Relaxed structures from a DFT study of W on Ag's site at the intrinsic stacking fault on (111) in Ag (Fm-3m)

They can include metastable forms and reference structures, such as a clean host or a free molecule. Learned potentials proposed many of the starting structures, and made any amorphous part.

A guest at one site (Ag131W, net moment 2.8 μB), relaxed in r2SCAN:
132
Lattice="8.7081 -5.0276 0 0 10.0552 0 0 0 26.0866" pbc="T T T"
Ag 5.806 -3.353 2.363
Ag 1.451 -0.838 2.366
Ag 4.352 -0.837 2.363
Ag 7.258 -0.838 2.363
Ag 0 1.676 2.366
Ag 2.903 1.676 2.366
Ag 5.804 1.675 2.363
Ag 1.451 4.187 2.363
Ag 4.353 4.189 2.363
Ag 7.259 4.191 2.363
Ag 0 6.705 2.363
Ag 2.903 6.705 2.363
Ag 7.256 -4.19 4.736
Ag 2.903 -1.677 4.736
Ag 5.805 -1.676 4.73
Ag 1.451 0.838 4.734
Ag 4.355 0.838 4.736
Ag 7.257 0.838 4.733
Ag 0 3.353 4.736
Ag 2.903 3.353 4.736
Ag 5.806 3.352 4.73
Ag 1.451 5.865 4.73
Ag 4.354 5.866 4.733
Ag -0.001 8.379 4.736
Ag 4.353 -2.513 7.103
Ag 7.258 -2.514 7.106
Ag 2.904 -0.001 7.103
Ag 5.804 0 7.103
Ag 1.451 2.515 7.103
Ag 4.353 2.513 7.106
Ag 7.258 2.515 7.103
Ag 0 5.027 7.103
Ag 2.902 5.027 7.103
Ag 5.807 5.028 7.103
Ag 8.707 5.027 7.103
Ag 1.451 7.542 7.106
Ag 5.804 -3.351 9.473
Ag 1.451 -0.83 9.48
Ag 4.357 -0.84 9.472
Ag 7.255 -0.837 9.473
Ag 0.007 1.672 9.48
Ag 2.896 1.672 9.48
Ag 5.807 1.677 9.473
Ag 1.451 4.193 9.472
Ag 4.356 4.191 9.473
Ag 7.253 4.188 9.472
Ag 0 6.702 9.473
Ag 2.903 6.702 9.473
Ag 7.268 -4.186 11.847
Ag 2.894 -1.668 11.847
Ag 5.8 -1.673 11.847
W 1.451 0.838 11.843
Ag 4.342 0.842 11.847
Ag 7.257 0.838 11.847
Ag 0.003 3.34 11.847
Ag 2.9 3.34 11.847
Ag 5.811 3.355 11.847
Ag 1.451 5.859 11.847
Ag 4.354 5.866 11.847
Ag 0.009 8.388 11.847
Ag 5.805 -3.351 14.225
Ag 1.451 -0.827 14.216
Ag 4.357 -0.84 14.227
Ag 7.256 -0.838 14.225
Ag 0.01 1.67 14.216
Ag 2.893 1.67 14.216
Ag 5.806 1.677 14.225
Ag 1.451 4.193 14.227
Ag 4.355 4.19 14.225
Ag 7.254 4.188 14.227
Ag 0.001 6.703 14.225
Ag 2.902 6.703 14.225
Ag 7.256 -4.186 16.601
Ag 5.802 -1.674 16.595
Ag 8.705 -1.677 16.601
Ag 1.451 0.838 16.6
Ag 4.355 0.842 16.601
Ag 7.257 0.838 16.595
Ag 2.906 3.351 16.601
Ag 5.808 3.353 16.595
Ag 1.451 5.862 16.595
Ag 4.354 5.866 16.595
Ag 0.003 8.377 16.601
Ag 2.9 8.377 16.601
Ag 4.357 -2.515 18.968
Ag 7.256 -2.513 18.97
Ag 0 0 18.967
Ag 2.903 0 18.967
Ag 5.808 -0.002 18.968
Ag 1.451 2.514 18.967
Ag 4.355 2.514 18.97
Ag 7.253 2.513 18.968
Ag 0.001 5.031 18.968
Ag 2.902 5.031 18.968
Ag 5.803 5.025 18.968
Ag 1.451 7.541 18.97
Ag 1.451 -0.838 21.338
Ag 4.353 -0.837 21.336
Ag 7.259 -0.838 21.34
Ag 0 1.676 21.338
Ag 2.903 1.676 21.338
Ag 5.804 1.674 21.34
Ag 8.707 1.678 21.34
Ag 1.451 4.188 21.336
Ag 4.352 4.19 21.34
Ag 7.258 4.19 21.336
Ag 2.904 6.705 21.34
Ag 5.806 6.701 21.34
Ag 7.258 -4.19 23.71
Ag 2.903 -1.675 23.71
Ag 5.806 -1.676 23.706
Ag 1.451 0.838 23.706
Ag 4.353 0.837 23.71
Ag 7.257 0.838 23.711
Ag 0.001 3.351 23.71
Ag 2.902 3.351 23.71
Ag 5.805 3.352 23.706
Ag 1.451 5.866 23.706
Ag 4.354 5.866 23.711
Ag 0 8.381 23.71
Ag 4.355 -2.513 26.08
Ag 7.257 -2.514 26.079
Ag 0.002 0.001 26.079
Ag 2.901 0.001 26.079
Ag 5.805 -0.001 26.08
Ag 1.451 2.512 26.079
Ag 4.353 2.513 26.079
Ag 7.256 2.515 26.08
Ag 0.001 5.028 26.08
Ag 2.901 5.028 26.08
Ag 5.806 5.026 26.08
Ag 1.451 7.542 26.079

A guest at one site (Ag131W, net moment 2.6 μB), relaxed in r2SCAN:
132
Lattice="8.7081 -5.0276 0 0 10.0552 0 0 0 26.0866" pbc="T T T"
Ag 2.903 0 -0.003
Ag 1.451 2.514 -0.003
Ag 4.354 2.514 -0.003
Ag 5.805 -3.352 2.361
Ag 1.451 -0.838 2.367
Ag 4.354 -0.838 2.367
Ag 7.256 -0.838 2.36
Ag 0 1.676 2.367
Ag 2.903 1.676 2.367
Ag 5.806 1.676 2.367
Ag 1.451 4.19 2.367
Ag 4.354 4.19 2.367
Ag 7.257 4.19 2.36
Ag 0 6.703 2.361
Ag 2.903 6.703 2.36
Ag 7.257 -4.189 4.732
Ag 2.903 -1.674 4.738
Ag 5.805 -1.676 4.732
Ag 1.451 0.838 4.736
Ag 4.355 0.838 4.736
Ag 7.257 0.838 4.732
Ag 0.001 3.351 4.738
Ag 2.903 3.352 4.736
Ag 5.804 3.351 4.738
Ag 1.451 5.866 4.732
Ag 4.354 5.866 4.732
Ag 0 8.379 4.732
Ag 4.356 -2.513 7.104
Ag 7.257 -2.516 7.104
Ag 2.903 0.008 7.115
Ag 5.813 -0.004 7.098
Ag 1.458 2.51 7.115
Ag 4.347 2.51 7.115
Ag 7.257 2.512 7.104
Ag 0.001 5.029 7.104
Ag 2.903 5.036 7.098
Ag 5.804 5.029 7.104
Ag 8.701 5.023 7.098
Ag 1.45 7.542 7.104
Ag 5.805 -3.352 9.472
Ag 1.458 -0.826 9.473
Ag 4.347 -0.826 9.473
Ag 7.257 -0.838 9.472
Ag 0.013 1.676 9.473
W 2.903 1.676 9.471
Ag 5.792 1.676 9.473
Ag 1.458 4.178 9.473
Ag 4.347 4.178 9.473
Ag 7.257 4.19 9.472
Ag 0 6.703 9.472
Ag 2.903 6.704 9.472
Ag 7.258 -4.188 11.845
Ag 5.803 -1.676 11.845
Ag 1.46 0.843 11.834
Ag 4.345 0.843 11.834
Ag 7.256 0.84 11.845
Ag 2.903 3.342 11.834
Ag 1.45 5.864 11.845
Ag 4.355 5.864 11.845
Ag 0.002 8.38 11.845
Ag 8.701 -1.672 11.852
Ag 5.813 3.356 11.852
Ag 2.903 8.371 11.852
Ag 5.805 -3.352 14.221
Ag 1.449 -0.837 14.226
Ag 4.356 -0.837 14.226
Ag 7.256 -0.838 14.22
Ag 0 1.674 14.226
Ag 2.903 1.676 14.222
Ag 5.805 1.674 14.226
Ag 1.453 4.191 14.226
Ag 4.352 4.191 14.226
Ag 7.257 4.19 14.22
Ag 0 6.703 14.221
Ag 2.903 6.703 14.22
Ag 5.808 -1.677 16.6
Ag 8.706 -1.675 16.596
Ag 1.452 0.838 16.596
Ag 4.353 0.838 16.596
Ag 7.259 0.836 16.6
Ag 2.903 3.351 16.596
Ag 5.808 3.353 16.596
Ag 8.705 3.35 16.6
Ag 1.451 5.869 16.6
Ag 4.354 5.869 16.6
Ag 7.254 5.864 16.6
Ag 2.903 8.377 16.596
Ag 4.355 -2.512 18.971
Ag 7.258 -2.516 18.971
Ag 0.001 0.001 18.966
Ag 2.903 -0.001 18.965
Ag 5.804 0.001 18.966
Ag 1.451 2.514 18.965
Ag 4.355 2.514 18.965
Ag 7.255 2.512 18.971
Ag 0.002 5.027 18.971
Ag 2.903 5.027 18.966
Ag 5.803 5.027 18.971
Ag 1.451 7.544 18.971
Ag 5.805 -3.352 21.342
Ag 1.452 -0.836 21.34
Ag 4.354 -0.836 21.34
Ag 7.256 -0.838 21.337
Ag 0.002 1.675 21.34
Ag 2.903 1.676 21.334
Ag 5.804 1.675 21.34
Ag 1.453 4.189 21.34
Ag 4.353 4.189 21.34
Ag 7.257 4.19 21.337
Ag 0 6.703 21.342
Ag 2.903 6.703 21.337
Ag 2.903 -1.675 23.709
Ag 5.807 -1.674 23.71
Ag 1.454 0.839 23.71
Ag 4.351 0.839 23.71
Ag 7.256 0.836 23.71
Ag 2.903 3.349 23.71
Ag 0.001 3.351 23.709
Ag 5.805 3.351 23.709
Ag 8.707 3.353 23.71
Ag 1.453 5.866 23.71
Ag 4.352 5.866 23.71
Ag 7.257 5.864 23.71
Ag 4.354 -2.512 26.079
Ag 7.258 -2.515 26.079
Ag 0.002 0.001 26.08
Ag 5.803 0.001 26.08
Ag 7.255 2.513 26.079
Ag 0.002 5.027 26.079
Ag 2.903 5.025 26.08
Ag 5.804 5.027 26.079
Ag 1.451 7.543 26.079

A guest at one site (Ag131W, net moment 2.6 μB), relaxed in r2SCAN:
132
Lattice="8.7081 -5.0276 0 0 10.0552 0 0 0 26.0866" pbc="T T T"
Ag 7.257 -2.513 -0.002
Ag 2.903 0 -0.002
Ag 1.451 2.514 -0.002
Ag 7.256 2.514 -0.002
Ag 5.805 5.027 -0.002
Ag 1.452 7.541 -0.002
Ag 5.807 -3.352 2.368
Ag 1.452 -0.838 2.367
Ag 4.354 -0.838 2.362
Ag 7.257 -0.838 2.362
Ag 0 1.676 2.367
Ag 2.901 1.675 2.368
Ag 5.805 1.676 2.362
Ag 1.451 4.19 2.362
Ag 4.354 4.19 2.362
Ag 7.256 4.189 2.367
Ag 0 6.705 2.368
Ag 2.903 6.703 2.362
Ag 7.264 -4.194 4.746
Ag 2.91 -1.68 4.728
Ag 5.807 -1.675 4.734
Ag 1.444 0.834 4.746
Ag 4.354 0.836 4.734
Ag 7.255 0.839 4.734
Ag 5.798 3.347 4.728
Ag 0 3.361 4.728
Ag 2.901 3.353 4.734
Ag 1.453 5.866 4.734
Ag 4.354 5.864 4.734
Ag 0 8.388 4.746
Ag 4.354 -2.514 7.103
Ag 7.263 -2.525 7.103
W 0 0 7.102
Ag 2.889 0 7.103
Ag 5.805 0 7.103
Ag 1.445 2.502 7.103
Ag 4.354 2.514 7.103
Ag 7.263 2.525 7.103
Ag 0 5.028 7.103
Ag 2.903 5.028 7.103
Ag 5.819 5.028 7.103
Ag 1.445 7.553 7.103
Ag 5.798 -3.348 9.478
Ag 1.444 -0.834 9.459
Ag 4.354 -0.836 9.471
Ag 7.255 -0.839 9.471
Ag 0 1.668 9.459
Ag 2.91 1.68 9.478
Ag 5.807 1.675 9.471
Ag 1.453 4.189 9.471
Ag 4.354 4.191 9.471
Ag 7.264 4.194 9.459
Ag 0 6.695 9.478
Ag 2.901 6.702 9.471
Ag 7.257 -4.19 11.843
Ag 2.901 -1.675 11.841
Ag 5.806 -1.676 11.847
Ag 1.451 0.838 11.843
Ag 4.354 0.838 11.847
Ag 7.257 0.838 11.847
Ag 0 3.35 11.841
Ag 2.903 3.352 11.847
Ag 5.807 3.353 11.841
Ag 1.451 5.866 11.847
Ag 4.354 5.865 11.847
Ag 0 8.379 11.843
Ag 5.804 -3.351 14.225
Ag 1.451 -0.838 14.221
Ag 4.356 -0.839 14.224
Ag 7.257 -0.836 14.224
Ag 0 1.675 14.221
Ag 2.904 1.677 14.225
Ag 5.803 1.675 14.224
Ag 1.451 4.192 14.224
Ag 4.352 4.188 14.224
Ag 7.257 4.19 14.221
Ag 0 6.701 14.225
Ag 2.905 6.703 14.224
Ag 7.256 -4.189 16.595
Ag 2.902 -1.675 16.595
Ag 5.808 -1.676 16.601
Ag 1.452 0.838 16.595
Ag 4.353 0.836 16.601
Ag 7.256 0.84 16.601
Ag 0 3.351 16.595
Ag 2.9 3.352 16.601
Ag 5.806 3.352 16.595
Ag 1.452 5.867 16.601
Ag 4.355 5.864 16.601
Ag 0 8.379 16.595
Ag 4.354 -2.514 18.966
Ag 7.258 -2.515 18.97
Ag 0 0 18.964
Ag 2.901 -0.001 18.97
Ag 5.805 0 18.972
Ag 1.45 2.513 18.97
Ag 4.354 2.514 18.966
Ag 7.257 2.516 18.97
Ag 0 5.027 18.966
Ag 2.903 5.028 18.972
Ag 5.807 5.027 18.97
Ag 1.451 7.543 18.97
Ag 5.806 -3.352 21.338
Ag 1.449 -0.836 21.34
Ag 4.353 -0.84 21.34
Ag 7.259 -0.838 21.34
Ag 0 1.673 21.34
Ag 2.902 1.675 21.338
Ag 5.804 1.677 21.34
Ag 1.449 4.19 21.34
Ag 4.355 4.188 21.34
Ag 7.259 4.191 21.34
Ag 0 6.704 21.338
Ag 2.904 6.705 21.34
Ag 7.257 -4.19 23.714
Ag 2.9 -1.675 23.71
Ag 5.807 -1.677 23.709
Ag 1.451 0.838 23.714
Ag 4.352 0.837 23.709
Ag 7.257 0.84 23.709
Ag 0 3.349 23.71
Ag 2.901 3.351 23.709
Ag 5.808 3.353 23.71
Ag 1.452 5.867 23.709
Ag 4.356 5.864 23.709
Ag 0 8.379 23.714
Ag 4.354 -2.514 26.076
Ag 0 0 26.084
Ag 5.805 0 26.078
Ag 4.355 2.514 26.076
Ag 0 5.027 26.076
Ag 2.903 5.028 26.078

A guest at one site (Ag131W, net moment 2.6 μB), relaxed in r2SCAN:
132
Lattice="8.7081 -5.0276 0 0 10.0552 0 0 0 26.0866" pbc="T T T"
Ag 2.903 0.008 0.007
Ag 1.459 2.51 0.007
Ag 4.347 2.51 0.007
Ag 5.805 -3.352 2.363
Ag 1.458 -0.826 2.363
Ag 4.347 -0.826 2.363
Ag 7.257 -0.838 2.363
Ag 0.013 1.676 2.363
W 2.903 1.676 2.363
Ag 5.792 1.676 2.363
Ag 1.458 4.178 2.363
Ag 4.347 4.178 2.363
Ag 7.257 4.19 2.363
Ag 0 6.703 2.363
Ag 2.903 6.703 2.363
Ag 7.257 -4.188 4.731
Ag 5.804 -1.677 4.731
Ag 8.7 -1.671 4.737
Ag 1.459 0.842 4.719
Ag 4.347 0.842 4.719
Ag 7.257 0.84 4.731
Ag 2.903 3.343 4.719
Ag 5.813 3.356 4.737
Ag 1.45 5.865 4.731
Ag 4.356 5.865 4.731
Ag 0.002 8.378 4.731
Ag 2.903 8.37 4.737
Ag 4.354 -2.514 7.103
Ag 7.257 -2.514 7.103
Ag 0.001 0.001 7.097
Ag 2.903 -0.001 7.098
Ag 5.804 0.001 7.097
Ag 1.451 2.514 7.098
Ag 4.355 2.514 7.098
Ag 7.257 2.514 7.103
Ag 0 5.028 7.103
Ag 2.903 5.026 7.097
Ag 5.805 5.028 7.103
Ag 1.451 7.541 7.103
Ag 5.805 -3.352 9.474
Ag 1.451 -0.838 9.468
Ag 4.354 -0.838 9.468
Ag 7.257 -0.838 9.475
Ag 0 1.676 9.468
Ag 2.903 1.676 9.468
Ag 5.806 1.676 9.468
Ag 1.451 4.19 9.468
Ag 4.354 4.19 9.468
Ag 7.256 4.189 9.475
Ag 0 6.703 9.474
Ag 2.903 6.704 9.475
Ag 7.258 -4.188 11.847
Ag 2.903 -1.673 11.846
Ag 5.804 -1.675 11.847
Ag 1.451 0.838 11.842
Ag 4.354 0.838 11.842
Ag 7.255 0.839 11.847
Ag 0.002 3.35 11.846
Ag 2.903 3.352 11.842
Ag 5.803 3.35 11.846
Ag 1.451 5.864 11.847
Ag 4.354 5.864 11.847
Ag 0.002 8.38 11.847
Ag 5.805 -3.352 14.228
Ag 1.451 -0.836 14.226
Ag 4.354 -0.836 14.226
Ag 7.257 -0.838 14.222
Ag 0.002 1.675 14.226
Ag 2.903 1.676 14.22
Ag 5.804 1.675 14.226
Ag 1.453 4.189 14.226
Ag 4.353 4.189 14.226
Ag 7.256 4.189 14.222
Ag 0 6.703 14.228
Ag 2.903 6.704 14.222
Ag 2.903 -1.675 16.599
Ag 5.807 -1.674 16.6
Ag 1.454 0.839 16.6
Ag 4.351 0.839 16.6
Ag 7.256 0.836 16.6
Ag 2.903 3.349 16.6
Ag 0.001 3.351 16.599
Ag 5.805 3.351 16.599
Ag 8.707 3.353 16.6
Ag 1.453 5.866 16.6
Ag 4.352 5.866 16.6
Ag 7.257 5.863 16.6
Ag 4.354 -2.512 18.969
Ag 7.258 -2.515 18.969
Ag 0.002 0.001 18.97
Ag 2.903 0 18.974
Ag 5.803 0.001 18.97
Ag 1.451 2.514 18.974
Ag 4.354 2.514 18.974
Ag 7.255 2.513 18.969
Ag 0.002 5.027 18.969
Ag 2.903 5.025 18.97
Ag 5.804 5.027 18.969
Ag 1.451 7.543 18.969
Ag 5.805 -3.352 21.338
Ag 1.451 -0.838 21.344
Ag 4.354 -0.838 21.344
Ag 7.256 -0.838 21.337
Ag 0 1.676 21.344
Ag 2.903 1.676 21.344
Ag 5.806 1.676 21.344
Ag 1.451 4.19 21.344
Ag 4.354 4.19 21.344
Ag 7.257 4.19 21.337
Ag 0 6.703 21.338
Ag 2.903 6.703 21.337
Ag 7.257 -4.19 23.709
Ag 2.903 -1.674 23.715
Ag 5.805 -1.676 23.709
Ag 1.451 0.838 23.714
Ag 4.355 0.838 23.714
Ag 7.257 0.838 23.709
Ag 0.001 3.351 23.715
Ag 2.903 3.352 23.714
Ag 5.804 3.351 23.715
Ag 1.451 5.866 23.709
Ag 4.354 5.866 23.709
Ag 0 8.379 23.709
Ag 4.356 -2.513 26.081
Ag 7.257 -2.516 26.081
Ag 5.813 -0.004 26.075
Ag 7.257 2.512 26.081
Ag 0.002 5.029 26.081
Ag 2.903 5.037 26.075
Ag 5.804 5.029 26.081
Ag 8.7 5.023 26.075
Ag 1.45 7.542 26.081

A guest at one site (Ag131W, net moment 2.6 μB), relaxed in r2SCAN:
132
Lattice="8.7081 -5.0276 0 0 10.0552 0 0 0 26.0866" pbc="T T T"
Ag 1.444 -0.834 2.349
Ag 0 1.668 2.349
Ag 7.264 4.194 2.349
Ag 5.798 -3.347 2.367
Ag 4.354 -0.836 2.361
Ag 7.255 -0.839 2.361
Ag 2.91 1.68 2.367
Ag 5.807 1.675 2.361
Ag 1.453 4.189 2.361
Ag 4.354 4.192 2.361
Ag 0 6.695 2.367
Ag 2.901 6.702 2.361
Ag 7.256 -4.189 4.728
Ag 2.901 -1.675 4.727
Ag 5.805 -1.676 4.733
Ag 1.452 0.838 4.728
Ag 4.354 0.838 4.733
Ag 7.257 0.838 4.733
Ag 0 3.35 4.727
Ag 2.903 3.352 4.733
Ag 5.807 3.353 4.727
Ag 1.452 5.865 4.733
Ag 4.354 5.865 4.733
Ag 0 8.379 4.728
Ag 4.355 -2.514 7.105
Ag 7.256 -2.514 7.098
Ag 0 0 7.098
Ag 2.903 0 7.098
Ag 5.805 0 7.104
Ag 1.452 2.514 7.098
Ag 4.354 2.514 7.105
Ag 7.257 2.513 7.098
Ag 0 5.028 7.105
Ag 2.903 5.028 7.104
Ag 5.805 5.028 7.098
Ag 1.451 7.541 7.098
Ag 5.808 -3.353 9.472
Ag 1.451 -0.838 9.468
Ag 4.353 -0.837 9.473
Ag 7.256 -0.84 9.473
Ag 0 1.676 9.468
Ag 2.9 1.675 9.472
Ag 5.807 1.677 9.473
Ag 1.452 4.188 9.473
Ag 4.355 4.191 9.473
Ag 7.257 4.19 9.468
Ag 0 6.706 9.472
Ag 2.901 6.704 9.473
Ag 7.259 -4.191 11.846
Ag 2.902 -1.675 11.846
Ag 5.804 -1.677 11.847
Ag 1.449 0.837 11.846
Ag 4.354 0.839 11.847
Ag 7.258 0.838 11.847
Ag 0 3.351 11.846
Ag 2.904 3.351 11.847
Ag 5.806 3.352 11.846
Ag 1.45 5.865 11.847
Ag 4.355 5.867 11.847
Ag 0 8.382 11.846
Ag 5.806 -3.352 14.226
Ag 1.449 -0.837 14.226
Ag 4.354 -0.839 14.225
Ag 7.258 -0.838 14.225
Ag 0 1.674 14.226
Ag 2.902 1.675 14.226
Ag 5.804 1.677 14.225
Ag 1.45 4.19 14.225
Ag 4.355 4.188 14.225
Ag 7.259 4.191 14.226
Ag 0 6.705 14.226
Ag 2.904 6.705 14.225
Ag 7.257 -4.19 16.604
Ag 2.9 -1.675 16.6
Ag 5.807 -1.677 16.599
Ag 1.451 0.838 16.604
Ag 4.353 0.837 16.599
Ag 7.256 0.84 16.599
Ag 0 3.349 16.6
Ag 2.901 3.351 16.599
Ag 5.808 3.353 16.6
Ag 1.452 5.867 16.599
Ag 4.355 5.864 16.599
Ag 0 8.38 16.604
Ag 4.354 -2.514 18.966
Ag 7.257 -2.513 18.974
Ag 0 0 18.974
Ag 2.903 0 18.974
Ag 5.805 0 18.968
Ag 1.451 2.514 18.974
Ag 4.355 2.514 18.966
Ag 7.256 2.514 18.974
Ag 0 5.027 18.966
Ag 2.903 5.028 18.968
Ag 5.805 5.027 18.974
Ag 1.452 7.541 18.974
Ag 5.807 -3.353 21.345
Ag 1.452 -0.838 21.344
Ag 4.354 -0.838 21.339
Ag 7.257 -0.838 21.339
Ag 0 1.676 21.344
Ag 2.901 1.675 21.345
Ag 5.805 1.676 21.339
Ag 1.452 4.19 21.339
Ag 4.354 4.19 21.339
Ag 7.256 4.189 21.344
Ag 0 6.705 21.345
Ag 2.903 6.703 21.339
Ag 7.264 -4.194 23.723
Ag 2.91 -1.68 23.705
Ag 5.807 -1.675 23.711
Ag 1.444 0.834 23.723
Ag 4.354 0.836 23.711
Ag 7.255 0.839 23.711
Ag 5.798 3.347 23.705
Ag 0 3.361 23.705
Ag 2.901 3.353 23.711
Ag 1.453 5.866 23.711
Ag 4.354 5.864 23.711
Ag 0 8.388 23.723
Ag 4.354 -2.514 26.079
Ag 7.263 -2.526 26.079
W 0 0 26.079
Ag 2.889 0 26.079
Ag 5.805 0 26.079
Ag 1.445 2.502 26.079
Ag 4.354 2.514 26.079
Ag 7.263 2.526 26.079
Ag 0 5.028 26.079
Ag 2.903 5.028 26.079
Ag 5.819 5.028 26.079
Ag 1.445 7.553 26.079
